Relaxed structures from a DFT study of As on P's site at the In core of the 90° Shockley partial in InP (F-43m)

They can include metastable forms and reference structures, such as a clean host or a free molecule. Learned potentials proposed many of the starting structures, and made any amorphous part.

The defect in the perfect supercell (AsIn288P287), relaxed in r2SCAN:
576
Lattice="21.7031 -20.4618 0 21.7031 20.4618 0 0 0 16.707" pbc="T T T"
P 21.704 -17.903 0
In 24.116 -17.051 0
P 16.88 -14.492 0
P 24.114 -14.493 0
In 19.292 -13.64 0
In 26.526 -13.642 0
P 12.057 -11.083 0
P 19.291 -11.083 0
P 26.525 -11.084 0
In 14.468 -10.231 0
In 21.703 -10.231 0
In 28.936 -10.232 0.001
P 14.468 -7.673 0
P 21.703 -7.673 0
P 28.936 -7.674 0
In 9.646 -6.82 0
In 16.88 -6.821 0
In 24.114 -6.821 0
In 31.348 -6.822 0.002
P 9.646 -4.263 0
P 16.88 -4.263 0
P 24.112 -4.263 0
P 31.332 -4.263 0.009
P 38.601 -4.264 0.01
In 4.825 -3.41 0
In 12.057 -3.411 0
In 19.291 -3.411 0
In 26.523 -3.41 0
In 33.731 -3.39 0.049
P 4.824 -0.852 0
P 12.057 -0.853 0
P 19.291 -0.853 0
P 26.525 -0.852 0
P 40.998 -0.851 0
P 33.755 -0.837 0.009
In 0.003 0.001 0.001
In 7.235 0 0
In 14.469 -0.001 0
In 21.703 0 0
In 28.936 0.001 0.001
In 36.173 0.001 0.002
P 7.234 2.557 0
P 14.469 2.557 0
P 21.703 2.557 0
P 28.937 2.558 0
P 36.172 2.559 0
In 9.646 3.409 0
In 16.881 3.408 0
In 24.114 3.41 0
In 31.348 3.413 0
In 38.583 3.412 0.001
P 9.645 5.966 0
P 16.881 5.965 0
P 24.114 5.968 0
P 31.348 5.97 0
In 12.057 6.817 0.001
In 19.292 6.82 0
In 26.526 6.821 0
In 33.76 6.821 0
P 12.057 9.374 0
P 19.292 9.377 0
P 26.526 9.379 0
In 14.473 10.217 0.006
In 21.703 10.231 0
In 28.937 10.232 0
P 14.475 12.772 0.01
P 21.704 12.788 0
P 28.937 12.789 0
In 16.882 13.639 -0.001
In 24.115 13.641 0
P 24.117 16.199 0
In 19.306 17.052 0.006
In 20.498 -17.051 2.088
P 20.497 -14.494 2.089
P 27.732 -14.494 2.089
In 15.674 -13.64 2.089
In 22.908 -13.641 2.088
P 15.674 -11.083 2.089
P 22.908 -11.084 2.089
P 30.143 -11.084 2.088
In 10.851 -10.23 2.088
In 18.086 -10.231 2.088
In 25.319 -10.231 2.089
P 10.851 -7.673 2.088
P 18.085 -7.673 2.088
P 25.319 -7.674 2.089
P 32.554 -7.674 2.09
In 13.263 -6.821 2.088
In 20.497 -6.821 2.088
In 27.73 -6.821 2.089
In 34.965 -6.822 2.089
P 6.03 -4.263 2.088
P 13.263 -4.263 2.088
P 20.496 -4.263 2.088
P 27.722 -4.264 2.092
P 34.967 -4.264 2.105
In 8.441 -3.41 2.088
In 15.674 -3.411 2.088
In 22.907 -3.41 2.088
In 30.13 -3.409 2.096
In 37.379 -3.408 2.089
P 1.208 -0.852 2.089
P 8.441 -0.853 2.089
P 15.674 -0.853 2.088
P 22.908 -0.853 2.088
P 30.141 -0.851 2.091
P 37.378 -0.851 2.09
In 3.619 0.001 2.089
In 10.852 -0.001 2.088
In 18.086 -0.001 2.088
In 25.319 0 2.089
In 32.549 0.012 2.095
In 39.791 0 2.088
P 3.618 2.558 2.089
P 10.852 2.557 2.089
P 18.086 2.556 2.088
P 25.32 2.558 2.088
P 32.552 2.567 2.092
P 39.789 2.558 2.089
In 6.029 3.41 2.088
In 13.263 3.408 2.089
In 20.497 3.41 2.088
In 27.731 3.411 2.089
In 34.966 3.412 2.089
P 13.263 5.966 2.089
P 20.498 5.967 2.088
P 27.731 5.969 2.088
P 34.966 5.97 2.089
In 8.44 6.82 2.088
In 15.676 6.814 2.091
In 22.909 6.821 2.088
In 30.142 6.822 2.088
P 15.678 9.37 2.094
P 22.909 9.378 2.088
P 30.143 9.38 2.088
In 10.852 10.229 2.088
In 18.087 10.23 2.089
In 25.32 10.231 2.088
P 18.087 12.788 2.089
P 25.321 12.789 2.088
In 20.499 13.64 2.089
In 27.732 13.642 2.088
P 20.506 16.198 2.094
In 22.916 17.052 2.091
P 21.703 -17.904 4.177
In 24.115 -17.051 4.177
P 16.88 -14.494 4.177
P 24.114 -14.494 4.177
In 19.291 -13.641 4.177
In 26.526 -13.641 4.177
P 12.057 -11.083 4.177
P 19.291 -11.084 4.177
P 26.526 -11.083 4.177
In 14.468 -10.23 4.177
In 21.702 -10.231 4.177
In 28.937 -10.231 4.177
P 14.468 -7.673 4.177
P 21.702 -7.674 4.177
P 28.937 -7.673 4.177
In 9.646 -6.82 4.177
In 16.88 -6.821 4.177
In 24.113 -6.821 4.177
In 31.348 -6.82 4.178
P 9.647 -4.263 4.176
P 16.879 -4.263 4.176
P 24.11 -4.263 4.178
P 31.346 -4.262 4.178
P 38.585 -4.263 4.177
In 4.826 -3.41 4.178
In 12.058 -3.411 4.177
In 19.29 -3.411 4.176
In 26.52 -3.41 4.18
In 33.758 -3.409 4.186
P 4.824 -0.852 4.177
P 12.058 -0.853 4.177
P 19.291 -0.854 4.176
P 26.524 -0.852 4.178
P 33.758 -0.851 4.178
P 40.995 -0.853 4.177
In 0.001 0 4.177
In 7.235 0 4.177
In 14.469 -0.001 4.177
In 21.702 0 4.177
In 28.935 0.002 4.178
In 36.171 0 4.178
P 7.235 2.558 4.177
P 14.469 2.556 4.177
P 21.703 2.557 4.177
P 28.936 2.559 4.178
P 36.171 2.558 4.177
In 9.646 3.41 4.177
In 16.881 3.407 4.178
In 24.114 3.41 4.176
In 31.346 3.416 4.18
In 38.583 3.41 4.177
P 9.646 5.968 4.177
P 16.882 5.964 4.179
P 24.115 5.968 4.176
P 31.347 5.973 4.178
In 12.058 6.82 4.177
In 19.293 6.82 4.177
In 26.526 6.821 4.177
In 33.76 6.822 4.177
P 12.058 9.378 4.177
P 19.293 9.377 4.178
P 26.526 9.379 4.176
In 14.469 10.229 4.178
In 21.704 10.23 4.177
In 28.937 10.232 4.176
P 14.47 12.787 4.177
P 21.705 12.788 4.178
P 28.938 12.79 4.176
In 16.881 13.641 4.177
In 24.116 13.641 4.177
P 24.119 16.198 4.179
In 19.293 17.051 4.178
In 20.497 -17.052 6.265
P 20.497 -14.494 6.265
P 27.732 -14.494 6.265
In 15.674 -13.641 6.265
In 22.909 -13.641 6.265
P 15.674 -11.083 6.265
P 22.908 -11.084 6.265
P 30.143 -11.084 6.265
In 10.851 -10.23 6.265
In 18.085 -10.231 6.265
In 25.32 -10.231 6.265
P 10.851 -7.673 6.265
P 18.085 -7.674 6.265
P 25.319 -7.673 6.265
P 32.555 -7.673 6.266
In 13.263 -6.821 6.265
In 20.496 -6.821 6.265
In 27.73 -6.82 6.265
In 34.967 -6.822 6.266
P 6.031 -4.263 6.265
P 13.263 -4.263 6.265
P 20.494 -4.264 6.265
P 27.729 -4.263 6.266
P 34.968 -4.264 6.266
In 8.442 -3.41 6.265
In 15.674 -3.411 6.265
In 22.904 -3.41 6.265
In 30.14 -3.41 6.266
In 37.379 -3.41 6.265
P 1.207 -0.853 6.265
P 8.441 -0.852 6.265
P 15.675 -0.853 6.265
P 22.907 -0.853 6.265
P 30.141 -0.852 6.266
P 37.377 -0.853 6.266
In 3.618 0 6.265
In 10.852 0 6.265
In 18.086 -0.002 6.265
In 25.318 0.001 6.265
In 32.553 0.003 6.266
In 39.789 0 6.265
P 3.617 2.558 6.265
P 10.852 2.558 6.265
P 18.087 2.555 6.265
P 25.319 2.558 6.265
P 32.553 2.56 6.266
P 39.789 2.558 6.265
In 6.029 3.41 6.265
In 13.264 3.409 6.265
In 20.498 3.409 6.265
In 27.73 3.412 6.265
In 34.965 3.411 6.265
P 13.264 5.967 6.265
P 20.498 5.967 6.265
P 27.731 5.969 6.265
P 34.965 5.969 6.265
In 8.44 6.821 6.265
In 15.675 6.819 6.265
In 22.909 6.82 6.265
In 30.141 6.825 6.265
P 15.675 9.377 6.265
P 22.91 9.377 6.265
P 30.142 9.381 6.265
In 10.852 10.231 6.265
In 18.087 10.23 6.265
In 25.321 10.231 6.265
P 18.087 12.788 6.265
P 25.321 12.788 6.265
In 20.498 13.641 6.265
In 27.732 13.642 6.265
P 20.499 16.198 6.265
In 22.91 17.052 6.265
In 33.759 -3.409 8.346
P 21.703 -17.904 8.354
In 24.115 -17.051 8.353
P 16.88 -14.494 8.354
P 24.114 -14.494 8.354
In 19.291 -13.641 8.353
In 26.526 -13.641 8.354
P 12.057 -11.083 8.354
P 19.291 -11.084 8.353
P 26.526 -11.083 8.354
In 14.468 -10.23 8.353
In 21.702 -10.231 8.353
In 28.937 -10.231 8.354
P 14.468 -7.673 8.354
P 21.702 -7.674 8.353
P 28.937 -7.673 8.354
In 9.646 -6.82 8.354
In 16.88 -6.821 8.354
In 24.113 -6.821 8.353
In 31.348 -6.82 8.353
P 9.647 -4.263 8.354
P 16.879 -4.263 8.354
P 24.11 -4.263 8.353
P 31.347 -4.262 8.353
P 38.585 -4.263 8.354
In 4.826 -3.41 8.353
In 12.058 -3.411 8.354
In 19.29 -3.411 8.354
In 26.52 -3.41 8.351
P 4.824 -0.852 8.353
P 12.058 -0.853 8.353
P 19.291 -0.854 8.354
P 26.524 -0.852 8.353
P 33.758 -0.851 8.353
P 40.995 -0.853 8.354
In 0.001 0 8.354
In 7.235 0 8.353
In 14.469 -0.001 8.353
In 21.702 0 8.354
In 28.935 0.002 8.353
In 36.171 0 8.353
P 7.235 2.558 8.353
P 14.469 2.556 8.353
P 21.703 2.557 8.354
P 28.936 2.559 8.353
P 36.171 2.558 8.354
In 9.646 3.41 8.353
In 16.881 3.407 8.353
In 24.114 3.41 8.354
In 31.346 3.416 8.351
In 38.583 3.41 8.354
P 9.646 5.968 8.354
P 16.882 5.964 8.352
P 24.114 5.968 8.354
P 31.347 5.972 8.353
In 12.058 6.82 8.354
In 19.293 6.82 8.353
In 26.526 6.821 8.354
In 33.76 6.822 8.353
P 12.058 9.378 8.354
P 19.293 9.377 8.353
P 26.526 9.379 8.354
In 14.47 10.229 8.353
In 21.704 10.23 8.353
In 28.937 10.232 8.354
P 14.47 12.787 8.354
P 21.704 12.788 8.353
P 28.938 12.79 8.354
In 16.881 13.641 8.354
In 24.116 13.641 8.353
P 24.119 16.198 8.352
In 19.293 17.051 8.353
In 20.498 -17.051 10.442
P 20.497 -14.494 10.442
P 27.732 -14.494 10.442
In 15.674 -13.64 10.442
In 22.908 -13.641 10.442
P 15.674 -11.083 10.442
P 22.908 -11.084 10.442
P 30.143 -11.084 10.442
In 10.851 -10.23 10.442
In 18.086 -10.231 10.442
In 25.319 -10.231 10.442
P 10.851 -7.673 10.442
P 18.085 -7.673 10.442
P 25.319 -7.674 10.442
P 32.554 -7.675 10.441
In 13.263 -6.821 10.442
In 20.497 -6.821 10.442
In 27.73 -6.821 10.442
In 34.965 -6.822 10.442
P 6.03 -4.263 10.442
P 13.263 -4.263 10.442
P 20.496 -4.263 10.442
P 27.722 -4.264 10.439
P 34.967 -4.264 10.427
In 8.441 -3.41 10.442
In 15.674 -3.411 10.442
In 22.907 -3.41 10.442
In 30.131 -3.41 10.436
In 37.379 -3.409 10.442
P 1.208 -0.852 10.441
P 8.441 -0.853 10.442
P 15.674 -0.853 10.442
P 22.908 -0.853 10.442
P 30.141 -0.851 10.44
P 37.379 -0.852 10.441
In 3.619 0.001 10.441
In 10.852 -0.001 10.442
In 18.086 -0.001 10.442
In 25.319 0 10.442
In 32.55 0.012 10.436
In 39.791 0 10.442
P 3.618 2.558 10.442
P 10.852 2.557 10.442
P 18.086 2.556 10.442
P 25.32 2.558 10.442
P 32.552 2.567 10.439
P 39.789 2.558 10.442
In 6.029 3.41 10.442
In 13.263 3.408 10.442
In 20.497 3.41 10.442
In 27.731 3.411 10.442
In 34.966 3.412 10.442
P 13.263 5.966 10.441
P 20.498 5.967 10.442
P 27.731 5.969 10.442
P 34.966 5.97 10.442
In 8.44 6.82 10.442
In 15.676 6.814 10.44
In 22.909 6.821 10.442
In 30.142 6.822 10.442
P 15.678 9.37 10.437
P 22.909 9.378 10.442
P 30.143 9.38 10.442
In 10.852 10.229 10.442
In 18.087 10.23 10.441
In 25.32 10.231 10.442
P 18.087 12.787 10.442
P 25.321 12.789 10.442
In 20.499 13.64 10.441
In 27.732 13.642 10.442
P 20.506 16.198 10.437
In 22.916 17.052 10.44
P 21.704 -17.903 12.53
In 24.116 -17.051 12.53
P 16.88 -14.492 12.53
P 24.114 -14.493 12.53
In 19.292 -13.64 12.53
In 26.526 -13.641 12.53
P 12.057 -11.083 12.53
P 19.291 -11.083 12.53
P 26.525 -11.084 12.53
In 14.468 -10.231 12.53
In 21.703 -10.231 12.53
In 28.936 -10.232 12.53
P 14.468 -7.673 12.53
P 21.703 -7.673 12.53
P 28.936 -7.674 12.53
In 9.646 -6.82 12.53
In 16.88 -6.821 12.53
In 24.114 -6.821 12.53
In 31.348 -6.822 12.529
P 9.646 -4.263 12.53
P 16.88 -4.263 12.53
P 24.112 -4.263 12.531
P 31.332 -4.263 12.522
P 38.601 -4.264 12.521
In 4.825 -3.41 12.53
In 12.057 -3.411 12.53
In 19.291 -3.411 12.53
In 26.523 -3.41 12.531
In 33.732 -3.39 12.484
P 4.824 -0.852 12.53
P 12.057 -0.853 12.53
P 19.291 -0.853 12.53
P 26.525 -0.853 12.53
P 40.998 -0.851 12.53
P 33.755 -0.837 12.522
In 0.003 0.001 12.53
In 7.235 0 12.53
In 14.469 -0.001 12.53
In 21.703 0 12.53
In 28.936 0.001 12.53
In 36.173 0.001 12.529
P 7.234 2.557 12.53
P 14.469 2.557 12.53
P 21.703 2.557 12.53
P 28.937 2.558 12.53
P 36.172 2.559 12.53
In 9.646 3.409 12.53
In 16.881 3.408 12.53
In 24.114 3.41 12.53
In 31.348 3.413 12.531
In 38.583 3.412 12.53
P 9.645 5.966 12.53
P 16.881 5.965 12.53
P 24.114 5.968 12.53
P 31.348 5.97 12.531
In 12.057 6.817 12.53
In 19.292 6.82 12.53
In 26.526 6.821 12.53
In 33.76 6.821 12.53
P 12.057 9.374 12.53
P 19.292 9.377 12.53
P 26.526 9.379 12.53
In 14.473 10.217 12.524
In 21.703 10.231 12.53
In 28.937 10.232 12.53
P 14.475 12.772 12.521
P 21.704 12.788 12.53
P 28.937 12.789 12.53
In 16.882 13.639 12.531
In 24.115 13.641 12.53
P 24.117 16.199 12.53
In 19.306 17.052 12.524
In 20.502 -17.047 14.619
P 20.499 -14.49 14.619
P 27.729 -14.497 14.619
In 15.674 -13.641 14.619
In 22.91 -13.639 14.619
P 15.674 -11.083 14.619
P 22.909 -11.082 14.619
P 30.136 -11.091 14.619
In 10.851 -10.23 14.619
In 18.086 -10.231 14.619
In 25.32 -10.23 14.619
P 10.851 -7.673 14.619
P 18.085 -7.673 14.619
P 25.32 -7.673 14.619
P 32.543 -7.689 14.619
In 34.966 -6.884 14.619
In 13.263 -6.821 14.619
In 20.497 -6.821 14.619
In 27.731 -6.82 14.619
P 6.03 -4.263 14.619
P 13.263 -4.263 14.619
P 20.496 -4.263 14.619
P 27.73 -4.263 14.619
As 34.969 -4.264 14.62
In 8.441 -3.41 14.619
In 15.674 -3.411 14.619
In 22.907 -3.41 14.619
In 30.141 -3.408 14.619
In 37.439 -3.389 14.619
P 1.207 -0.852 14.619
P 8.44 -0.853 14.619
P 15.674 -0.853 14.619
P 22.908 -0.853 14.619
P 30.142 -0.851 14.619
P 37.389 -0.836 14.619
In 3.618 0 14.619
In 10.852 -0.001 14.619
In 18.086 -0.001 14.619
In 25.32 0 14.619
In 32.552 0.001 14.619
In 39.799 0.012 14.619
P 3.617 2.557 14.619
P 10.851 2.557 14.619
P 18.086 2.556 14.619
P 25.32 2.558 14.619
P 32.554 2.559 14.619
P 39.793 2.567 14.619
In 6.028 3.408 14.619
In 13.263 3.409 14.619
In 20.497 3.41 14.619
In 27.731 3.411 14.619
In 34.966 3.411 14.619
P 13.263 5.966 14.619
P 20.497 5.967 14.619
P 27.732 5.968 14.619
P 34.966 5.969 14.619
In 8.437 6.815 14.619
In 15.675 6.817 14.619
In 22.909 6.82 14.619
In 30.142 6.822 14.619
P 15.675 9.374 14.619
P 22.909 9.378 14.619
P 30.143 9.38 14.619
In 10.844 10.218 14.619
In 18.086 10.229 14.619
In 25.32 10.231 14.619
P 18.088 12.787 14.619
P 25.32 12.789 14.619
In 20.499 13.642 14.619
In 27.732 13.642 14.619
P 20.502 16.199 14.619
In 22.912 17.052 14.619
